Relaxed structures from a DFT study of interstitial H in amorphous In-Ga-Zn oxide (In:Ga:Zn = 1:1:2)

They can include metastable forms and reference structures, such as a clean host or a free molecule. Learned potentials proposed many of the starting structures, and made any amorphous part.

A periodic cell (Ga18HIn18O90Zn36, charge -1), relaxed in r2SCAN:
163
Lattice="12.7859 0 0 0 12.7859 0 0 0 12.7859" pbc="T T T"
O 11.055 7.568 0.01
Ga 12.651 8.513 0.149
In 4.886 10.246 0.231
Zn 11.038 11.492 0.259
O 12.66 10.359 0.434
In 11.426 2.19 0.545
O 3.163 5.563 0.533
O 4.825 12.321 0.452
Zn 8.425 3.05 0.616
Zn 7.32 7.615 0.709
O 6.879 9.631 0.701
O 9.665 10.201 0.75
In 10.362 5.449 0.856
O 6.569 2.579 0.982
O 7.888 12.546 1.049
In 1.271 5.845 1.229
O 11.17 0.255 1.412
O 1.757 12.689 1.389
Zn 6.231 0.645 1.5
O 3.038 10.333 1.484
Ga 8.104 10.809 1.517
Ga 1.257 10.902 1.474
O 8.98 6.915 1.641
O 0.819 7.868 1.571
Zn 10.069 8.533 1.61
O 10.011 3.423 1.672
In 4.649 6.411 1.707
O 0.292 2.519 1.892
O 12.052 5.623 2.091
Zn 3.767 12.139 2.248
O 6.388 7.267 2.546
O 4.849 4.629 2.742
Zn 6.341 3.438 2.926
O 1.691 4.759 3.015
In 1.39 1.157 3.072
Zn 12.573 3.938 3.068
Zn 12.373 7.252 3.117
O 5.371 0.125 3.162
Ga 10.896 0.343 3.18
O 3.203 2.189 3.22
Zn 7.978 6.18 3.184
O 3.23 7.272 3.151
O 11.101 8.658 3.238
O 0.932 10.355 3.2
O 8.022 10.236 3.278
In 3.003 9.305 3.365
O 5.014 10.007 3.38
Ga 3.337 3.966 3.457
O 7.941 4.334 3.475
Zn 9.637 3.47 3.579
O 9.518 1.423 3.729
Ga 12.071 10.048 3.925
O 10.742 11.42 3.957
O 2.749 12.545 4.003
O 12.374 0.952 4.15
In 6.445 8.645 4.071
Zn 2.15 6.208 4.375
Ga 4.301 1.132 4.487
O 11.269 4.012 4.452
Zn 5.819 11.423 4.542
O 5.688 2.498 4.572
Ga 9.054 10.833 4.642
O 8.121 7.336 4.815
O 0.35 6.701 4.874
O 3.203 4.726 5.218
Ga 8.923 1.166 5.412
O 2.915 9.639 5.442
Zn 11.621 5.489 5.552
O 8.294 12.273 5.583
O 12.531 9.625 5.656
O 6.801 9.977 5.669
Zn 2.93 11.575 5.68
O 5.183 7.452 5.783
O 4.838 12.463 5.812
Ga 12.168 1.162 5.941
O 3.39 1.783 6.037
O 8.13 2.648 6.108
Zn 9.402 8.092 6.099
Ga 6.333 3.088 6.155
Zn 7.094 6.502 6.217
O 9.695 10.007 6.178
Zn 4.553 5.64 6.292
O 10.42 1.427 6.58
O 6.345 4.859 6.641
O 11.023 7.171 6.627
In 0.408 7.932 6.612
Ga 3.832 8.519 6.554
O 0.582 2.258 6.811
O 12.735 12.457 6.802
In 2.588 3.439 6.891
Zn 9.51 3.435 7.087
O 2.414 7.454 7.087
In 11.612 10.789 7.071
O 10.985 4.522 7.205
Zn 8.505 11.401 7.345
Ga 6.603 9.276 7.351
O 1.096 4.789 7.538
In 4.344 0.675 7.623
O 7.777 7.81 7.56
O 2.651 11.941 7.598
O 5.761 2.31 7.763
Zn 1.304 0.694 7.947
O 4.851 9.236 7.919
O 3.876 4.897 8.021
In 12.497 3.438 8.317
O 0.311 9.919 8.422
O 10.243 11.604 8.386
In 10.996 6.21 8.521
O 7.356 10.447 8.55
O 2.786 1.995 8.609
O 7.98 0.311 8.656
In 10.034 0.88 8.667
In 2.195 6.075 8.718
O 0.111 7.202 8.705
O 9.193 2.853 8.99
Ga 1.739 11.026 8.952
O 11.82 1.657 9.303
In 7.161 2.137 9.293
Zn 5.351 4.707 9.288
O 5.129 12.415 9.3
Zn 7.808 7.271 9.434
Zn 4.586 10.421 9.437
Ga 12.557 8.727 9.742
Ga 6.929 11.851 9.746
O 1.046 12.534 9.719
O 11.691 4.632 9.804
O 9.453 6.22 9.859
O 6.137 6.416 9.911
O 10.771 9 10.009
O 2.813 10.075 10.032
Zn 10.092 10.81 10.202
Ga 2.965 2.635 10.305
O 6.914 3.855 10.398
O 1.776 4.07 10.43
O 3.14 6.766 10.402
Ga 12.428 0.462 10.615
In 9.858 3.877 10.767
O 4.4 3.712 10.878
O 5.796 10.619 10.988
O 8.381 11.493 10.954
O 6.607 1.09 11.127
Zn 5.048 7.267 11.218
Zn 9.925 7.695 11.23
Zn 2.599 8.527 11.184
O 11.118 12.127 11.193
Zn 4.827 0.154 11.345
Zn 0.159 4.549 11.333
O 0.683 8.467 11.287
O 8.027 8.027 11.352
O 3.244 1.282 11.501
Zn 3.166 5.134 11.513
Zn 7.18 5.514 11.472
Zn 7.542 9.836 11.576
O 0.157 1.58 11.947
Zn 5.886 2.894 11.924
O 9.492 2.001 11.991
Zn 8.391 0.399 12.051
H 0.702 5.856 12.221
O 11.405 4.09 12.32
O 8.744 4.807 12.326
O 4.124 8.474 12.359
Zn 1.804 0.974 12.637
O 5.984 6.345 12.77

A periodic cell (Ga18HIn18O90Zn36, charge -1), relaxed in HSE06:
163
Lattice="12.7859 0 0 0 12.7859 0 0 0 12.7859" pbc="T T T"
Ga 12.656 8.505 0.128
In 4.887 10.243 0.248
Zn 11.064 11.483 0.276
O 12.684 10.345 0.439
O 3.167 5.611 0.521
O 4.821 12.301 0.476
In 11.439 2.174 0.569
Zn 8.431 3.046 0.612
Zn 7.32 7.617 0.7
O 6.878 9.64 0.7
In 10.366 5.436 0.843
O 9.676 10.201 0.765
O 6.573 2.565 0.974
O 7.885 12.535 1.049
In 1.282 5.857 1.224
O 11.167 0.251 1.431
O 1.753 12.668 1.404
Zn 6.232 0.63 1.508
O 3.047 10.317 1.505
Ga 8.116 10.804 1.516
Ga 1.268 10.876 1.496
O 8.986 6.903 1.621
O 0.814 7.859 1.552
Zn 10.084 8.521 1.604
O 10.019 3.421 1.661
In 4.658 6.392 1.719
O 0.275 2.501 1.928
O 12.055 5.626 2.062
Zn 3.763 12.14 2.262
O 6.38 7.278 2.543
O 4.822 4.614 2.737
Zn 6.327 3.439 2.925
O 1.687 4.768 2.997
In 1.388 1.146 3.073
Zn 12.559 3.954 3.059
Zn 12.376 7.247 3.099
O 3.232 7.272 3.146
O 5.362 0.134 3.172
Ga 10.919 0.342 3.198
O 3.182 2.189 3.237
Zn 7.978 6.192 3.176
O 11.112 8.656 3.236
O 0.938 10.326 3.213
O 8.042 10.244 3.281
O 7.936 4.339 3.422
In 3.034 9.296 3.373
O 5.031 10.005 3.377
Ga 3.315 3.962 3.464
Zn 9.622 3.462 3.563
O 9.54 1.416 3.741
Ga 12.078 10.037 3.936
In 6.477 8.67 4.05
O 10.76 11.417 3.965
O 2.74 12.553 4.008
O 12.39 0.947 4.173
O 11.245 4.035 4.435
Zn 2.14 6.21 4.363
Ga 4.293 1.14 4.492
Zn 5.805 11.432 4.547
O 5.686 2.497 4.574
Ga 9.072 10.847 4.643
O 8.111 7.351 4.806
O 0.339 6.698 4.872
O 3.174 4.721 5.22
Ga 8.94 1.173 5.419
O 2.943 9.651 5.43
Zn 11.589 5.49 5.551
O 8.32 12.282 5.586
O 12.521 9.619 5.674
O 6.791 9.985 5.661
Zn 2.925 11.582 5.687
O 5.162 7.448 5.783
O 4.825 12.478 5.811
Ga 12.179 1.17 5.959
O 3.39 1.801 6.048
O 8.154 2.667 6.086
Ga 6.354 3.089 6.143
Zn 9.386 8.102 6.107
Zn 7.057 6.542 6.212
O 9.703 10.015 6.177
Zn 4.555 5.621 6.263
O 10.429 1.437 6.59
O 6.347 4.863 6.576
O 10.997 7.152 6.624
In 0.376 7.915 6.601
Ga 3.83 8.524 6.551
O 0.576 2.265 6.846
O 12.729 12.463 6.814
In 2.598 3.442 6.916
Zn 9.518 3.433 7.111
O 2.39 7.482 7.077
In 11.621 10.798 7.079
O 11.004 4.515 7.222
Ga 6.591 9.3 7.342
Zn 8.519 11.401 7.346
In 4.355 0.692 7.611
O 1.122 4.772 7.599
O 7.753 7.833 7.552
O 2.646 11.953 7.603
O 5.792 2.307 7.749
O 4.846 9.238 7.915
Zn 1.323 0.704 7.95
O 3.885 4.908 8.013
In 12.501 3.444 8.346
O 0.297 9.943 8.438
O 10.252 11.621 8.378
In 10.995 6.204 8.521
O 7.341 10.47 8.538
O 2.815 1.998 8.615
O 8 0.331 8.656
In 10.04 0.887 8.659
In 2.225 6.111 8.684
O 0.089 7.216 8.68
O 9.187 2.854 9.005
Ga 1.724 11.046 8.953
O 11.79 1.68 9.343
In 7.162 2.137 9.293
Zn 5.326 4.702 9.32
O 5.145 12.424 9.254
Zn 7.796 7.28 9.425
Zn 4.581 10.454 9.416
Ga 12.55 8.732 9.734
Ga 6.935 11.88 9.731
O 1.031 12.553 9.716
O 11.673 4.634 9.818
O 9.454 6.271 9.829
O 6.142 6.4 9.922
O 10.778 9.02 10.018
O 2.811 10.093 10.011
Zn 10.098 10.827 10.197
Ga 2.968 2.598 10.325
O 6.884 3.828 10.409
O 3.127 6.745 10.393
O 1.76 3.994 10.486
Ga 12.417 0.464 10.626
In 9.891 3.816 10.788
O 4.38 3.697 10.894
O 8.377 11.493 10.937
O 5.77 10.692 10.996
O 6.607 1.064 11.103
Zn 2.605 8.535 11.147
Zn 5.048 7.242 11.237
Zn 9.911 7.716 11.217
O 11.129 12.115 11.207
Zn 4.845 0.094 11.347
Zn 0.153 4.54 11.345
O 8.009 8.054 11.342
O 0.686 8.462 11.269
O 3.262 1.234 11.498
Zn 3.123 5.109 11.514
Zn 7.189 5.498 11.466
Zn 7.504 9.858 11.565
Zn 5.872 2.863 11.922
O 0.157 1.535 11.984
O 9.495 1.983 11.997
Zn 8.383 0.385 12.051
H 0.713 5.861 12.222
O 11.412 4.058 12.332
O 8.771 4.796 12.292
O 4.136 8.51 12.312
Zn 1.819 0.925 12.63
O 5.992 6.333 12.778
O 11.056 7.571 12.78
